Relaxed structures: Pm-3m SrMg(100) on I4/mcm Ni2B(110)

5 cells of SrMg(100) on 6 of Ni2B(110), with [010] along [001]; the film is strained by +0.4% and −0.1% in the plane and −0.5% along its normal. The learned potential PET-MAD placed the film on the substrate, for up to three pairs of terminations. DFT then relaxed up to 6 Å on each side of the interface, with the rest of the substrate held and the rest of the film rigid, and the same atoms of each slab alone.

The interface (48 B, 15 Mg, 96 Ni and 15 Sr atoms), relaxed in r2SCAN+rVV10:
174
Lattice="2.1651 3.593 0 -17.8873 10.7789 0 0 0 38.4" pbc="T T F"
Ni -0.41 2.691 6.954
Ni -6.372 6.284 6.954
Ni -2.309 6.284 6.954
Ni -12.335 9.877 6.954
Ni -8.271 9.877 6.954
Ni -14.233 13.47 6.954
B 0.546 0.905 7.452
B -2.444 2.684 7.451
B 1.619 2.684 7.451
B -5.417 4.498 7.452
B -1.353 4.498 7.452
B -8.407 6.277 7.451
B -4.343 6.277 7.451
B -11.379 8.091 7.452
B -7.316 8.091 7.452
B -14.369 9.87 7.451
B -10.305 9.87 7.451
B -13.278 11.684 7.452
Ni -3.387 4.486 7.939
Ni 0.676 4.486 7.939
Ni -9.35 8.079 7.939
Ni -5.286 8.079 7.939
Ni -15.312 11.671 7.939
Ni -11.249 11.672 7.939
Ni 0.595 2.088 9.193
Ni -1.416 3.299 9.185
Ni -5.367 5.681 9.193
Ni -1.303 5.681 9.193
Ni -7.378 6.892 9.185
Ni -3.315 6.892 9.185
Ni -11.329 9.274 9.193
Ni -7.266 9.274 9.193
Ni -13.341 10.485 9.185
Ni -9.277 10.485 9.185
Ni -13.228 12.867 9.193
Ni -15.239 14.078 9.185
Ni -1.49 0.898 10.33
Ni -7.453 4.491 10.33
Ni -3.389 4.491 10.33
Ni -13.415 8.084 10.33
Ni -9.351 8.084 10.33
Ni -15.314 11.677 10.33
B 0.54 0.896 10.911
B -2.44 2.695 10.911
B 1.624 2.695 10.911
B -5.423 4.489 10.911
B -1.359 4.489 10.911
B -8.402 6.288 10.911
B -4.338 6.288 10.911
B -11.385 8.082 10.911
B -7.322 8.082 10.911
B -14.365 9.881 10.911
B -10.301 9.881 10.911
B -13.284 11.675 10.911
Ni -4.472 2.695 11.474
Ni -0.408 2.695 11.474
Ni -10.434 6.288 11.474
Ni -6.37 6.288 11.474
Ni -16.397 9.881 11.474
Ni -12.333 9.881 11.474
Ni -0.487 0.293 12.646
Ni -2.494 1.503 12.646
Ni -6.449 3.886 12.646
Ni -2.385 3.886 12.646
Ni -8.457 5.096 12.646
Ni -4.393 5.096 12.646
Ni -12.412 7.479 12.646
Ni -8.348 7.479 12.646
Ni -14.419 8.689 12.646
Ni -10.356 8.689 12.646
Ni -14.31 11.072 12.646
Ni -16.318 12.282 12.646
Ni -4.472 2.695 13.818
Ni -0.408 2.695 13.818
Ni -10.434 6.288 13.818
Ni -6.37 6.288 13.818
Ni -16.397 9.881 13.818
Ni -12.333 9.881 13.818
B 0.541 0.898 14.386
B -2.44 2.695 14.386
B 1.624 2.695 14.386
B -5.421 4.491 14.386
B -1.357 4.491 14.386
B -8.402 6.288 14.386
B -4.339 6.288 14.386
B -11.383 8.084 14.386
B -7.32 8.084 14.386
B -14.365 9.881 14.386
B -10.301 9.881 14.386
B -13.282 11.677 14.386
Ni -13.415 8.085 14.939
Ni -9.351 8.085 14.939
Ni -15.313 11.678 14.938
Ni -1.492 0.899 14.95
Ni -7.451 4.49 14.951
Ni -3.389 4.491 14.956
Ni -3.47 2.091 16.14
Ni 0.591 2.091 16.122
Ni -5.473 3.298 16.14
Ni -1.416 3.301 16.137
Ni -9.432 5.683 16.123
Ni -5.363 5.679 16.137
Ni -11.434 6.901 16.12
Ni -7.371 6.888 16.123
Ni -15.386 9.283 16.12
Ni -11.331 9.289 16.121
Ni -17.398 10.484 16.123
Ni -13.323 10.49 16.121
Ni -3.388 4.491 17.301
Ni 0.678 4.487 17.282
Ni -13.403 8.104 17.26
Ni -9.352 8.092 17.255
Ni -5.292 8.084 17.282
Ni -15.306 11.679 17.255
B -11.366 8.123 17.838
B -7.331 8.081 17.843
B -14.337 9.913 17.838
B -10.308 9.888 17.834
B -13.271 11.673 17.833
B -16.259 13.461 17.842
B -2.441 2.69 17.884
B -5.424 4.487 17.884
B -1.35 4.497 17.871
B -8.409 6.288 17.855
B -4.336 6.296 17.871
B -17.341 11.67 17.854
Ni -4.471 2.695 18.525
Ni -0.399 2.687 18.475
Ni -10.443 6.3 18.46
Ni -6.38 6.291 18.476
Ni -16.38 9.878 18.459
Ni -12.317 9.905 18.557
Ni -12.409 7.523 19.494
Ni -8.394 7.497 19.536
Ni -14.38 8.711 19.494
Ni -10.353 8.738 19.535
Ni -14.267 11.096 19.535
Ni -16.278 12.248 19.535
Ni 1.703 3.828 19.551
Ni -2.358 3.893 19.579
Ni -4.397 5.121 19.578
Ni -0.312 5.074 19.573
Ni -4.31 7.482 19.573
Ni -6.353 8.683 19.551
Mg -0.37 2.45 20.885
Mg -6.601 6.206 20.885
Mg -10.53 6.489 20.913
Mg -16.173 9.889 20.911
Mg -4.348 2.893 21.002
Sr -12.277 9.97 21.735
Sr -1.374 4.121 23.409
Sr -4.649 6.092 23.408
Sr -8.477 7.934 23.419
Sr -15.848 12.376 23.418
Mg -11.78 7.583 24.843
Mg -14.616 9.293 24.849
Mg -0.712 1.083 25.414
Mg -7.641 5.26 25.411
Mg -4.139 3.235 25.462
Sr -1.303 3.893 27.415
Sr -4.881 6.049 27.415
Sr -8.458 8.205 27.415
Sr -12.036 10.361 27.415
Sr -15.613 12.516 27.415
Mg -0.6 1.015 29.479
Mg -4.177 3.171 29.479
Mg -7.755 5.327 29.479
Mg -11.332 7.482 29.479
Mg -14.91 9.638 29.479
Sr -1.307 3.889 31.55
Sr -4.885 6.045 31.55
Sr -8.462 8.201 31.55
Sr -12.039 10.357 31.55
Sr -15.617 12.512 31.55

The strained slab of Pm-3m SrMg(100) alone (15 Mg and 15 Sr atoms), relaxed in r2SCAN+rVV10:
30
Lattice="2.1651 3.593 0 -17.8873 10.7789 0 0 0 24" pbc="T T F"
Mg -4.351 3.342 6.833
Mg -10.831 7.248 6.788
Mg -15.292 9.936 6.822
Mg -0.243 0.867 6.865
Mg -7.865 5.462 6.893
Sr -11.985 10.392 8.652
Sr -1.262 3.929 8.773
Sr -4.9 6.123 8.948
Sr -8.408 8.237 9.074
Sr -15.577 12.556 9.099
Mg -4.115 3.2 10.922
Mg -11.391 7.585 10.939
Mg -14.756 9.613 10.937
Mg -0.641 1.107 10.983
Mg -7.7 5.36 11.056
Sr -1.272 3.936 13.052
Sr -4.85 6.092 13.052
Sr -8.427 8.248 13.052
Sr -12.005 10.403 13.052
Sr -15.582 12.559 13.052
Mg -0.569 1.058 15.116
Mg -4.146 3.214 15.116
Mg -7.724 5.369 15.116
Mg -11.301 7.525 15.116
Mg -14.879 9.681 15.116
Sr -1.276 3.932 17.187
Sr -4.854 6.088 17.187
Sr -8.431 8.243 17.187
Sr -12.008 10.399 17.187
Sr -15.586 12.555 17.187

The interface (48 B, 15 Mg, 96 Ni and 15 Sr atoms), relaxed in r2SCAN+rVV10:
174
Lattice="2.1651 3.593 0 -17.8873 10.7789 0 0 0 38.4" pbc="T T F"
Ni -3.465 2.091 7.236
Ni 0.599 2.091 7.236
Ni -5.476 3.301 7.236
Ni -1.412 3.301 7.236
Ni -9.428 5.684 7.236
Ni -5.364 5.684 7.236
Ni -11.439 6.894 7.236
Ni -7.375 6.894 7.236
Ni -15.39 9.277 7.236
Ni -11.326 9.277 7.236
Ni -17.401 10.487 7.236
Ni -13.337 10.487 7.236
Ni -1.488 0.899 8.173
Ni -7.45 4.492 8.173
Ni -3.387 4.492 8.173
Ni -13.413 8.085 8.173
Ni -9.349 8.085 8.173
Ni -15.312 11.678 8.173
B 0.541 0.901 8.835
B -2.44 2.696 8.836
B 1.624 2.696 8.836
B -5.421 4.493 8.835
B -1.358 4.493 8.835
B -8.402 6.289 8.836
B -4.339 6.289 8.836
B -11.384 8.086 8.835
B -7.32 8.086 8.835
B -14.365 9.882 8.836
B -10.301 9.882 8.836
B -13.283 11.679 8.835
Ni -4.472 2.697 9.44
Ni -0.408 2.697 9.44
Ni -10.434 6.29 9.44
Ni -6.37 6.29 9.44
Ni -16.397 9.883 9.44
Ni -12.333 9.883 9.44
Ni -0.487 0.296 10.573
Ni -2.494 1.504 10.57
Ni -6.449 3.889 10.573
Ni -2.385 3.889 10.573
Ni -8.456 5.097 10.57
Ni -4.392 5.097 10.57
Ni -12.412 7.482 10.573
Ni -8.348 7.482 10.573
Ni -14.419 8.69 10.57
Ni -10.355 8.69 10.57
Ni -14.31 11.075 10.573
Ni -16.317 12.283 10.57
Ni -4.472 2.695 11.746
Ni -0.408 2.695 11.746
Ni -10.434 6.288 11.746
Ni -6.37 6.288 11.746
Ni -16.397 9.881 11.746
Ni -12.333 9.881 11.746
B 0.541 0.898 12.314
B -2.44 2.695 12.314
B 1.624 2.695 12.314
B -5.421 4.491 12.314
B -1.357 4.491 12.314
B -8.402 6.288 12.314
B -4.339 6.288 12.314
B -11.383 8.084 12.314
B -7.32 8.084 12.314
B -14.365 9.881 12.314
B -10.301 9.881 12.314
B -13.282 11.677 12.314
Ni -1.491 0.898 12.883
Ni -7.453 4.491 12.883
Ni -3.389 4.491 12.883
Ni -13.415 8.084 12.883
Ni -9.352 8.084 12.883
Ni -15.314 11.677 12.883
Ni -3.468 2.09 14.055
Ni 0.596 2.09 14.055
Ni -5.476 3.3 14.055
Ni -1.412 3.3 14.055
Ni -9.43 5.683 14.055
Ni -5.367 5.683 14.055
Ni -11.438 6.893 14.055
Ni -7.374 6.893 14.055
Ni -15.393 9.276 14.055
Ni -11.329 9.276 14.055
Ni -17.401 10.486 14.055
Ni -13.337 10.486 14.055
Ni -1.492 0.899 15.217
Ni -7.453 4.491 15.225
Ni -3.395 4.494 15.234
Ni -13.414 8.083 15.217
Ni -9.347 8.081 15.234
Ni -15.314 11.677 15.212
B 0.541 0.904 15.783
B -2.448 2.686 15.793
B 1.618 2.692 15.783
B -5.428 4.482 15.805
B -1.354 4.502 15.793
B -8.407 6.278 15.805
B -4.334 6.297 15.805
B -11.388 8.073 15.793
B -7.313 8.092 15.805
B -14.359 9.883 15.783
B -10.294 9.889 15.793
B -13.282 11.67 15.783
Ni -16.397 9.88 16.317
Ni -4.473 2.695 16.388
Ni -0.413 2.697 16.354
Ni -10.434 6.287 16.388
Ni -6.371 6.287 16.362
Ni -12.328 9.877 16.354
Ni -2.391 3.889 17.526
Ni 1.692 3.878 17.509
Ni -0.332 5.097 17.538
Ni -10.351 8.686 17.526
Ni -14.309 11.071 17.515
Ni -10.244 11.07 17.538
Ni -16.32 12.283 17.515
Ni -12.268 12.29 17.509
Ni -4.382 5.089 17.553
Ni -8.36 7.486 17.553
Ni -4.273 7.472 17.56
Ni -6.303 8.695 17.56
Ni -14.232 13.473 18.633
Ni -0.365 2.668 18.703
Ni -6.371 6.287 18.7
Ni -12.377 9.906 18.704
Ni -2.286 6.274 18.786
Ni -8.291 9.893 18.785
B -2.353 2.749 19.244
B -1.365 4.388 19.244
B -11.377 8.186 19.244
B -10.389 9.826 19.244
B -5.398 4.561 19.293
B -4.39 6.234 19.292
B -8.352 6.341 19.293
B -7.344 8.014 19.293
B -14.402 9.876 19.285
B -17.333 11.644 19.285
B -13.297 11.711 19.285
B -16.229 13.476 19.285
Ni 0.711 4.468 19.743
Ni -11.288 11.699 19.742
Ni -5.289 8.084 19.805
Ni -15.315 11.676 19.782
Ni -3.36 4.473 19.968
Ni -9.382 8.101 19.967
Mg -14.239 13.477 21.168
Mg -0.913 5.445 21.323
Mg -3.274 6.869 21.3
Mg -7.308 9.3 21.299
Mg -9.67 10.722 21.325
Sr 0.35 2.236 21.964
Sr -6.374 6.288 22.026
Sr -13.101 10.342 21.965
Sr -2.996 4.251 23.57
Sr -9.752 8.323 23.57
Mg -14.245 13.478 24.419
Mg -3.973 7.289 24.738
Mg -6.612 8.88 24.74
Mg 0.317 4.704 24.763
Mg -10.896 11.461 24.764
Sr 0.78 1.976 27.13
Sr -2.797 4.132 27.13
Sr -6.375 6.288 27.13
Sr -9.952 8.444 27.13
Sr -13.53 10.6 27.13
Mg 0.071 4.847 29.193
Mg -3.506 7.003 29.193
Mg -7.083 9.159 29.193
Mg -10.661 11.314 29.193
Mg -14.238 13.47 29.193
Sr 0.777 1.973 31.264
Sr -2.801 4.128 31.264
Sr -6.378 6.284 31.264
Sr -9.956 8.44 31.264
Sr -13.533 10.596 31.264

The interface (48 B, 15 Mg, 96 Ni and 15 Sr atoms), relaxed in r2SCAN+rVV10:
174
Lattice="2.1651 3.593 0 -17.8873 10.7789 0 0 0 38.4" pbc="T T F"
Ni -3.465 2.091 6.615
Ni 0.599 2.091 6.615
Ni -5.476 3.301 6.615
Ni -1.412 3.301 6.615
Ni -9.428 5.684 6.615
Ni -5.364 5.684 6.615
Ni -11.439 6.894 6.615
Ni -7.375 6.894 6.615
Ni -15.39 9.277 6.615
Ni -11.326 9.277 6.615
Ni -17.401 10.487 6.615
Ni -13.337 10.487 6.615
Ni -1.488 0.899 7.552
Ni -7.45 4.492 7.552
Ni -3.387 4.492 7.552
Ni -13.413 8.085 7.552
Ni -9.349 8.085 7.552
Ni -15.312 11.678 7.552
B 0.541 0.901 8.214
B -2.44 2.696 8.215
B 1.624 2.696 8.215
B -5.421 4.493 8.214
B -1.358 4.493 8.214
B -8.402 6.289 8.215
B -4.339 6.289 8.215
B -11.384 8.086 8.214
B -7.32 8.086 8.214
B -14.365 9.882 8.215
B -10.301 9.882 8.215
B -13.283 11.679 8.214
Ni -4.472 2.697 8.819
Ni -0.408 2.697 8.819
Ni -10.434 6.29 8.819
Ni -6.37 6.29 8.819
Ni -16.397 9.883 8.819
Ni -12.333 9.883 8.819
Ni -2.494 1.504 9.949
Ni -8.456 5.097 9.949
Ni -4.392 5.097 9.949
Ni -14.419 8.69 9.949
Ni -10.355 8.69 9.949
Ni -16.317 12.283 9.949
Ni -0.487 0.296 9.952
Ni -6.449 3.889 9.952
Ni -2.385 3.889 9.952
Ni -12.412 7.482 9.952
Ni -8.348 7.482 9.952
Ni -14.31 11.075 9.952
Ni -4.472 2.695 11.125
Ni -0.408 2.695 11.125
Ni -10.434 6.288 11.125
Ni -6.37 6.288 11.125
Ni -16.397 9.881 11.125
Ni -12.333 9.881 11.125
B 0.541 0.898 11.693
B -2.44 2.695 11.693
B 1.624 2.695 11.693
B -5.421 4.491 11.693
B -1.357 4.491 11.693
B -8.402 6.288 11.693
B -4.339 6.288 11.693
B -11.383 8.084 11.693
B -7.32 8.084 11.693
B -14.365 9.881 11.693
B -10.301 9.881 11.693
B -13.282 11.677 11.693
Ni -1.491 0.898 12.262
Ni -7.453 4.491 12.262
Ni -3.389 4.491 12.262
Ni -13.415 8.084 12.262
Ni -9.352 8.084 12.262
Ni -15.314 11.677 12.262
Ni -3.468 2.09 13.434
Ni 0.596 2.09 13.434
Ni -5.476 3.3 13.434
Ni -1.412 3.3 13.434
Ni -9.43 5.683 13.434
Ni -5.367 5.683 13.434
Ni -11.438 6.893 13.434
Ni -7.374 6.893 13.434
Ni -15.393 9.276 13.434
Ni -11.329 9.276 13.434
Ni -17.401 10.486 13.434
Ni -13.337 10.486 13.434
Ni -1.487 0.905 14.601
Ni -7.445 4.495 14.601
Ni -3.384 4.497 14.598
Ni -13.411 8.087 14.602
Ni -9.347 8.087 14.601
Ni -15.31 11.68 14.601
B -2.43 2.71 15.171
B -5.407 4.505 15.171
B -1.354 4.49 15.172
B -8.401 6.286 15.174
B -4.337 6.286 15.174
B -11.377 8.089 15.175
B -7.311 8.094 15.174
B -14.36 9.884 15.176
B -10.298 9.883 15.176
B -17.342 11.677 15.174
B -13.276 11.681 15.177
B -16.256 13.482 15.174
Ni -4.464 2.701 15.747
Ni -0.395 2.697 15.746
Ni -10.431 6.293 15.741
Ni -6.369 6.297 15.749
Ni -16.389 9.883 15.741
Ni -12.328 9.884 15.741
Ni -0.467 0.298 16.922
Ni -2.473 1.517 16.897
Ni -6.44 3.908 16.896
Ni -2.365 3.894 16.912
Ni -8.454 5.109 16.924
Ni -4.388 5.112 16.917
Ni -12.395 7.483 16.911
Ni -8.337 7.484 16.902
Ni -14.415 8.701 16.916
Ni -10.356 8.701 16.917
Ni -14.291 11.073 16.916
Ni -16.311 12.292 16.905
Ni -4.451 2.712 18.121
Ni -0.403 2.736 18.126
Ni -10.407 6.281 18.106
Ni -6.319 6.299 18.134
Ni -16.394 9.892 18.103
Ni -12.309 9.902 18.103
B -1.314 4.563 18.611
B -4.279 6.358 18.602
B 0.573 0.96 18.68
B -2.448 2.665 18.659
B 1.602 2.675 18.668
B -5.435 4.453 18.663
B -8.344 6.345 18.67
B -7.32 8.034 18.655
B -11.377 8.06 18.708
B -14.359 9.88 18.715
B -10.256 9.915 18.692
B -13.261 11.706 18.702
Ni -3.369 4.502 19.141
Ni -13.389 8.111 19.122
Ni -9.367 8.099 19.129
Ni -15.288 11.671 19.119
Ni -1.429 0.914 19.168
Ni -7.461 4.547 19.178
Sr -7.795 9.507 21.137
Sr -12.163 9.964 21.145
Sr -14.636 13.647 21.13
Sr -1.186 3.471 21.211
Sr -5.141 5.912 21.23
Mg -4.114 3.078 23.514
Mg -0.681 1.034 23.731
Mg -7.516 5.16 23.724
Mg -11.512 7.638 23.814
Mg -14.497 9.412 23.799
Sr -8.367 8.16 25.509
Sr -15.498 12.446 25.502
Sr -1.262 3.868 25.643
Sr -4.728 5.958 25.643
Sr -11.917 10.335 25.84
Mg -0.489 0.973 27.662
Mg -4.066 3.128 27.662
Mg -7.644 5.284 27.662
Mg -11.221 7.44 27.662
Mg -14.798 9.596 27.662
Sr -1.197 3.842 29.745
Sr -4.775 5.997 29.745
Sr -8.352 8.153 29.745
Sr -11.93 10.309 29.745
Sr -15.507 12.465 29.745
Mg -0.49 0.967 31.781
Mg -4.067 3.122 31.781
Mg -7.645 5.278 31.781
Mg -11.222 7.434 31.781
Mg -14.8 9.59 31.781

The strained slab of Pm-3m SrMg(100) alone (15 Mg and 15 Sr atoms), relaxed in r2SCAN+rVV10:
30
Lattice="2.1651 3.593 0 -17.8873 10.7789 0 0 0 24" pbc="T T F"
Sr -4.619 6.169 6.847
Sr -15.348 12.64 6.848
Sr -1.035 4.021 6.855
Sr -8.179 8.34 6.851
Sr -11.771 10.485 6.851
Mg -0.324 1.144 8.92
Mg -3.909 3.303 8.925
Mg -7.48 5.46 8.922
Mg -11.064 7.612 8.921
Mg -14.641 9.768 8.918
Sr -1.034 4.019 10.972
Sr -4.613 6.178 10.974
Sr -8.191 8.335 10.974
Sr -11.77 10.487 10.972
Sr -15.344 12.641 10.974
Mg -0.33 1.146 13.034
Mg -3.907 3.302 13.034
Mg -7.484 5.458 13.034
Mg -11.062 7.613 13.034
Mg -14.639 9.769 13.034
Sr -1.038 4.015 15.117
Sr -4.616 6.171 15.117
Sr -8.193 8.327 15.117
Sr -11.771 10.483 15.117
Sr -15.348 12.638 15.117
Mg -0.331 1.14 17.152
Mg -3.908 3.296 17.152
Mg -7.486 5.452 17.152
Mg -11.063 7.608 17.152
Mg -14.641 9.763 17.152
